Relaxed surfaces of ReZr8 (C2/m)

Miller indices refer to the conventional cell with roughly a = 15.2 Å, b = 4.9 Å, c = 5.9 Å, beta = 115.2°. A slab's termination, or an adsorbate's site, needn't be the most stable one. Unless it was free, the lattice is the bulk crystal's, which may come from another functional.

A (001) slab (3 Re and 24 Zr atoms), relaxed in r2SCAN:
27
Lattice="4.9936 0 0 2.4968 7.7743 0 0 0 28.7842" pbc="T T F"
Zr 4.994 2.25 7.62
Zr 2.497 5.503 7.582
Zr 4.994 7.735 7.854
Re 4.994 0.01 9.165
Zr 2.497 2.842 9.226
Zr 4.994 4.865 9.229
Zr 2.497 5.561 10.736
Zr 4.994 2.195 10.914
Zr 2.497 0.008 10.986
Zr 2.497 2.953 12.625
Zr 4.994 5.151 12.754
Zr 2.497 7.35 12.89
Zr 2.497 0.189 14.395
Zr 4.994 2.297 14.389
Re 2.497 5.13 14.392
Zr 2.497 2.909 15.894
Zr 4.994 5.109 16.03
Zr 2.497 7.306 16.159
Zr 4.994 2.477 17.798
Zr 2.497 0.291 17.87
Zr 2.497 4.698 18.048
Re 2.497 2.475 19.619
Zr 4.994 5.395 19.555
Zr 2.497 7.418 19.559
Zr 4.994 2.525 20.93
Zr 2.497 0.235 21.165
Zr 2.497 4.756 21.202

A (311) slab (5 Re and 40 Zr atoms), relaxed in r2SCAN:
45
Lattice="7.6433 0 0 -2.2039 10.5682 0 0 0 25.2218" pbc="T T F"
Zr 5.865 0.098 7.489
Zr 1.748 3.9 7.477
Zr -0.629 5.554 7.689
Zr 1.398 8.032 7.686
Zr -1.486 8.775 7.805
Zr 2.48 0.816 7.858
Zr 4.809 3.141 7.913
Zr 3.982 6.267 7.872
Re -0.112 2.064 8.059
Zr 3.548 8.526 9.79
Zr 0.191 0.271 10.051
Zr 4.917 1.11 10.139
Zr 2.416 2.793 10.118
Re 4.284 4.832 10.127
Zr 1.534 6.021 10.114
Zr -0.59 3.7 10.17
Zr 6.087 6.895 10.156
Zr 0.59 9.256 10.292
Zr 4.703 3.306 12.404
Zr 2.654 0.841 12.523
Zr 3.776 6.522 12.496
Zr 2.888 9.681 12.548
Re 1.059 7.709 12.611
Zr 1.667 4.01 12.699
Zr -0.77 5.738 12.674
Zr -1.659 8.897 12.726
Zr 7.262 1.544 12.818
Zr 1.527 6.162 14.93
Re 0.037 0.018 15.095
Zr 4.911 1.151 15.051
Zr 1.905 2.057 15.103
Zr -0.596 3.74 15.083
Zr 3.674 8.524 15.065
Zr 0.583 9.398 15.108
Zr 4.13 4.579 15.171
Zr -1.431 6.893 15.432
Re 4.433 2.786 17.163
Zr 7.156 1.709 17.309
Zr 1.841 4.034 17.363
Zr 3.603 6.644 17.417
Zr -1.865 9.152 17.35
Zr 0.72 7.387 17.535
Zr 2.747 9.865 17.532
Zr 2.573 0.951 17.745
Zr 6.099 4.753 17.732

A (31-2) slab (5 Re and 40 Zr atoms), relaxed in r2SCAN:
45
Lattice="7.6838 0 0 -2.7563 10.4378 0 0 0 25.6345" pbc="T T F"
Zr 2.213 0.868 7.47
Zr 5.604 5.493 7.597
Zr 1.694 4.165 7.908
Zr 2.198 9.832 7.887
Zr 7.226 1.445 8.049
Zr 4.328 2.627 8.06
Zr 5.255 8.715 8.066
Re 3.292 6.613 8.192
Zr 0.568 7.258 8.174
Zr -0.925 3.67 9.934
Zr 3.897 4.817 10.143
Zr 0.002 9.505 10.139
Re 0.055 0.025 10.271
Zr -1.665 6.846 10.345
Zr 1.952 2.315 10.358
Zr 3.03 8.169 10.353
Zr 5.12 1.021 10.49
Zr 1.221 5.556 10.656
Zr -2.272 8.895 12.454
Zr -0.256 1.7 12.691
Zr 0.526 7.617 12.706
Zr 4.245 3.101 12.785
Re 1.623 4.012 12.817
Zr -1 4.923 12.849
Zr 2.719 0.407 12.928
Zr 3.501 6.324 12.943
Zr 2.761 9.567 13.181
Zr 2.024 2.468 14.978
Zr 5.809 7.003 15.144
Zr 4.91 1.178 15.29
Zr 1.294 5.709 15.276
Zr -2.541 10.293 15.281
Re 3.19 7.999 15.363
Zr -0.652 3.207 15.492
Zr 0.487 8.957 15.496
Zr 4.17 4.354 15.7
Re -0.047 1.411 17.442
Zr 2.677 0.766 17.461
Zr -1.082 5.397 17.575
Zr 3.703 6.579 17.586
Zr 2.918 9.747 17.569
Zr 1.552 3.859 17.726
Zr -1.709 8.629 17.748
Zr 5.325 2.531 18.038
Zr 1.033 7.156 18.165
